Relaxed structures from a DFT study of the aqueous cleavage of the Si-O bond of SiF3-OSi(OH)3 (a cluster model of SiO2) by water (helped by H2PO4⁻); 3 further explicit waters

They can include metastable forms and fragments. Learned potentials proposed many of the starting structures.

The reactants' complex (3 F, 13 H, 12 O, 1 P and 2 Si atoms, charge -1, singlet), relaxed in B3LYP-D4 in a continuum of water:
31
pbc="F F F"
O 0.016 -1.106 -1.723
Si -0.118 0.348 -2.43
O -1.156 0.1 -3.662
O 1.273 0.983 -2.957
O -0.775 1.407 -1.354
Si -1.297 2.408 -0.265
F -0.161 3.206 0.498
F -2.179 3.539 -0.96
F -2.265 1.748 0.803
O 2.67 2.421 -1.255
O 0.22 0.472 1.441
P 1.709 -0.087 1.261
O 2.101 -0.741 2.665
O 1.708 -1.162 0.198
O 2.604 1.099 1.058
O -2.207 -2.265 -0.596
O 0.495 -2.8 3.167
O -1.544 -1.471 1.885
H 0.685 -1.166 -0.955
H -1.366 0.834 -4.258
H 1.817 1.543 -2.323
H 2.235 3.272 -1.097
H 2.635 1.942 -0.379
H 1.561 -1.561 2.879
H -1.441 -1.862 -1.073
H -1.872 -1.782 0.997
H -2.987 -1.805 -0.943
H -0.302 -2.445 2.704
H 0.74 -3.599 2.675
H -0.469 -0.236 1.601
H -2.33 -1.234 2.4

The products' complex (3 F, 13 H, 12 O, 1 P and 2 Si atoms, charge -1, singlet), relaxed in B3LYP-D4 in a continuum of water:
31
pbc="F F F"
O 0.274 4.005 -0.2
Si 0.085 2.464 0.315
O -1.162 2.41 1.363
O -0.297 1.588 -1.02
O 1.489 1.945 0.968
Si 2.22 -1.503 -1.068
F 3.45 -1.405 -2.201
F 3.234 -1.008 0.104
F 2.041 -3.096 -1.322
O 1.016 -0.288 2.464
O -3.579 -1.986 -1.619
P -2.314 -1.257 -1.342
O -1.319 -1.475 -2.584
O -1.55 -1.611 -0.072
O -2.63 0.311 -1.325
O 0.953 -1.594 0.213
O -1.661 -0.126 2.169
O 1.225 -0.479 -1.943
H 0.461 4.694 0.455
H -1.431 1.517 1.7
H 0.318 0.881 -1.332
H 0.039 -0.28 2.621
H 1.44 -0.641 3.261
H -0.413 -1.12 -2.427
H 1.441 1.171 1.578
H 1.082 -1.118 1.092
H -0.065 -1.622 0.021
H -1.735 -0.698 1.358
H -2.404 -0.36 2.744
H -1.812 0.864 -1.185
H 1.606 -0.18 -2.785

An intermediate (3 F, 13 H, 12 O, 1 P and 2 Si atoms, charge -1, singlet), relaxed in B3LYP-D4 in a continuum of water:
31
pbc="F F F"
O -0.184 0.585 -2.049
Si 0.589 1.91 -1.464
O -0.517 3.007 -1.009
O 1.45 2.665 -2.637
O 1.567 1.478 -0.245
Si 1.875 0.497 1.035
F 1.231 1.614 2.151
F 3.3 0.615 1.825
F 2.613 -0.69 0.037
O -1.093 -2.931 -0.516
O -0.407 -0.595 3.758
P -0.572 -0.849 2.312
O 0.725 -0.656 1.447
O -0.971 -2.346 2.034
O -1.687 0.069 1.69
O 1.028 -1.82 -1.804
O -1.167 2.859 1.596
O -2.356 -0.457 -0.707
H 0.291 -0.287 -2.068
H -0.819 2.987 -0.059
H 2.056 2.137 -3.178
H -0.28 -2.658 -1.012
H -1.297 -3.838 -0.789
H 1.719 -1.549 -1.159
H -1.002 -2.619 1.061
H -1.583 1.976 1.669
H 1.494 -2.239 -2.543
H -2.101 -1.405 -0.755
H -0.262 2.675 1.916
H -1.97 -0.133 0.712
H -1.668 -0.003 -1.249

An intermediate (3 F, 13 H, 12 O, 1 P and 2 Si atoms, charge -1, singlet), relaxed in B3LYP-D4 in a continuum of water:
31
pbc="F F F"
O 3.489 0.243 1.088
Si 2.059 -0.414 0.621
O 2.273 -1.232 -0.785
O 1.671 -1.421 1.841
O 0.879 0.709 0.436
Si 0.873 2.245 -0.382
F 0.735 3.64 -1.312
F 2.47 2.044 -0.887
F 1.285 3.113 0.988
O -0.174 -1.17 -2.03
O -1.931 -1.795 -0.126
P -2.351 -0.557 0.622
O -1.286 -0.182 1.748
O -3.631 -0.972 1.482
O -2.626 0.668 -0.217
O 0.23 1.365 -1.885
O -0.106 -3.328 1.195
O -0.921 2.494 0.088
H 3.756 1.021 0.573
H 1.466 -1.338 -1.338
H 1.031 -2.155 1.633
H -0.871 -1.469 -1.38
H -0.425 -1.517 -2.9
H -0.45 0.197 1.352
H -4.058 -0.235 1.952
H 0.009 0.373 -1.953
H -0.194 1.87 -2.595
H -0.793 -2.826 0.688
H 0.27 -3.957 0.561
H -1.632 1.752 -0.07
H -1.047 2.833 0.99

An intermediate (3 F, 13 H, 12 O, 1 P and 2 Si atoms, charge -1, singlet), relaxed in B3LYP-D4 in a continuum of water:
31
pbc="F F F"
O 3.202 1.785 -0.671
Si 1.663 1.238 -0.594
O 0.947 1.896 -1.897
O 0.993 1.713 0.823
O 1.557 -0.386 -0.627
Si 1.499 -1.767 -1.49
F 2.628 -2.895 -1.182
F 2.377 -1.208 -2.796
F 0.206 -2.03 -2.456
O 1.205 -1.899 2.236
O -2.313 0.792 0.051
P -1.924 -0.402 1.031
O -0.726 -0.008 1.862
O -1.84 -1.656 0.211
O -3.199 -0.607 1.988
O 0.499 -2.597 -0.178
O -1.367 3.164 0.58
O -1.318 0.604 -2.571
H 3.772 1.669 0.103
H 0.105 1.463 -2.206
H -0.434 2.878 0.711
H 0.97 -2.511 2.95
H 0.492 -1.211 2.23
H 0.383 1.05 1.262
H -0.46 -2.246 -0.086
H 0.873 -2.471 0.753
H -3.326 0.104 2.638
H -2.002 1.72 0.319
H -1.64 3.544 1.429
H -1.067 -0.32 -2.734
H -1.755 0.593 -1.691

An intermediate (3 F, 13 H, 12 O, 1 P and 2 Si atoms, charge -1, singlet), relaxed in B3LYP-D4 in a continuum of water:
31
pbc="F F F"
O -1.265 0.675 -2.864
Si -0.448 1.482 -1.69
O -1.376 1.441 -0.35
O -0.257 3.037 -2.159
O 0.984 0.754 -1.441
Si 2.351 1.031 -0.542
F 1.983 2.691 -0.372
F 3.724 1.44 -1.334
F 2.809 -0.621 -0.707
O 2.308 0.892 1.122
O -1.065 -0.301 3.058
P -1.228 -1.407 1.966
O 0.168 -2.028 1.703
O -2.002 -2.574 2.713
O -1.938 -0.932 0.738
O 0.889 -2.551 -0.635
O -0.067 1.867 2.163
O -1.522 -2.009 -1.785
H -0.879 0.628 -3.752
H -1.607 0.555 0.045
H 0.482 3.499 -1.728
H 0.835 1.593 1.871
H 2.466 -0.004 1.457
H 0.447 -2.259 0.711
H -2.911 -2.356 2.986
H 1.556 -1.857 -0.822
H 0.098 -2.346 -1.197
H -0.565 1.963 1.323
H -0.663 0.593 2.723
H -1.505 -1.185 -2.311
H -1.802 -1.71 -0.891

An intermediate (3 F, 13 H, 12 O, 1 P and 2 Si atoms, charge -1, singlet), relaxed in B3LYP-D4 in a continuum of water:
31
pbc="F F F"
O 3.433 0.319 1.228
Si 2.083 -0.431 0.713
O 2.335 -1.198 -0.7
O 1.662 -1.431 1.915
O 0.821 0.665 0.499
Si 0.804 2.298 -0.442
F 0.859 3.653 -1.426
F 2.381 1.877 -0.869
F 1.311 3.116 0.926
O -0.086 -1.241 -1.935
O -1.96 -1.769 -0.105
P -2.312 -0.533 0.681
O -1.265 -0.045 1.661
O -3.67 -0.889 1.447
O -2.685 0.662 -0.291
O 0.233 1.329 -1.96
O -0.113 -3.297 1.223
O -0.874 2.48 -0.063
H 3.719 1.075 0.691
H 1.53 -1.353 -1.251
H 1.013 -2.159 1.693
H -0.815 -1.503 -1.305
H -0.299 -1.631 -2.796
H -0.068 0.414 1.022
H -4.013 -0.175 2.011
H 0.07 0.325 -1.939
H -0.521 1.731 -2.421
H -0.802 -2.801 0.713
H 0.272 -3.923 0.592
H -2.006 1.421 -0.237
H -1.034 3.015 0.727

An intermediate (3 F, 13 H, 12 O, 1 P and 2 Si atoms, charge -1, singlet), relaxed in B3LYP-D4 in a continuum of water:
31
pbc="F F F"
O 1.766 3.021 -0.798
Si 0.618 1.965 -0.332
O -0.339 2.657 0.774
O -0.193 1.507 -1.677
O 1.262 0.566 0.303
Si 1.951 -1.145 -0.521
F 3.117 -0.167 -1.246
F 2.878 -1.254 0.884
F 2.597 -2.551 -1.165
O 0.845 0.326 2.84
O -3.842 -1.751 -1.061
P -2.51 -1.113 -1.079
O -1.544 -1.778 -2.13
O -1.752 -1.152 0.296
O -2.668 0.42 -1.457
O 0.609 -1.931 0.29
O -1.765 0.851 2.176
O 0.873 -0.871 -1.898
H 2.332 3.435 -0.13
H -0.953 2.077 1.299
H 0.167 0.628 -1.994
H 1.002 -0.578 3.153
H -0.134 0.441 2.847
H -0.571 -1.48 -2.072
H 1.151 0.44 1.312
H 0.833 -2.227 1.184
H -0.738 -1.477 0.296
H -2.604 1.026 2.628
H -1.932 0.12 1.537
H -1.809 0.921 -1.523
H 1.354 -0.926 -2.737

An intermediate (3 F, 13 H, 12 O, 1 P and 2 Si atoms, charge -1, singlet), relaxed in B3LYP-D4 in a continuum of water:
31
pbc="F F F"
O -1.039 -2.67 0.796
Si -1.427 -1.443 -0.194
O -2.333 -0.341 0.562
O -2.254 -2.013 -1.478
O -0.025 -0.686 -0.717
Si 1.212 -1.171 -2.084
F 0.345 -0.219 -3.08
F 2.214 -1.68 -3.305
F 0.634 -2.68 -1.877
O 1.288 -2.006 2.085
O 2.077 2.225 2.514
P 0.867 1.656 1.86
O 1.039 1.225 0.399
O -0.314 2.716 1.951
O 0.268 0.413 2.664
O -0.122 2.54 -1.757
O -2.129 2.263 0.029
O 2.436 -0.524 -1.215
H -0.22 -2.552 1.334
H -2.31 0.621 0.313
H -1.901 -2.779 -1.955
H 1.633 -2.525 2.829
H 0.714 -0.459 2.486
H 0.319 0.159 -0.17
H -1.535 2.421 -0.753
H 2.016 -1.958 1.443
H -0.123 1.814 -2.402
H -2.913 2.82 -0.092
H -1.056 2.571 1.297
H 2.202 0.061 -0.464
H 0.435 2.201 -1.02
